Relaxed crystal structures

Fe2Co3Si (P-3m1), relaxed in r2SCAN:
{"group": "P-3m1", "cell": {"a": 3.976, "c": 9.751}, "sites": [["Fe", "1a", 0, 0, 0], ["Fe", "1b", 0, 0, 0.5], ["Fe", "2d", "1/3", "2/3", 0.1683], ["Co", "2c", 0, 0, 0.2524], ["Co", "2d", "1/3", "2/3", 0.4174], ["Co", "2d", "1/3", "2/3", 0.9157], ["Si", "2d", "1/3", "2/3", 0.6655]]}

Fe2Co2NiAl (P-3m1), relaxed in r2SCAN:
{"group": "P-3m1", "cell": {"a": 4.041, "c": 4.912}, "sites": [["Al", "1a", 0, 0, 0], ["Ni", "1b", 0, 0, 0.5], ["Co", "2d", "1/3", "2/3", 0.1803], ["Fe", "2d", "1/3", "2/3", 0.6778]]}
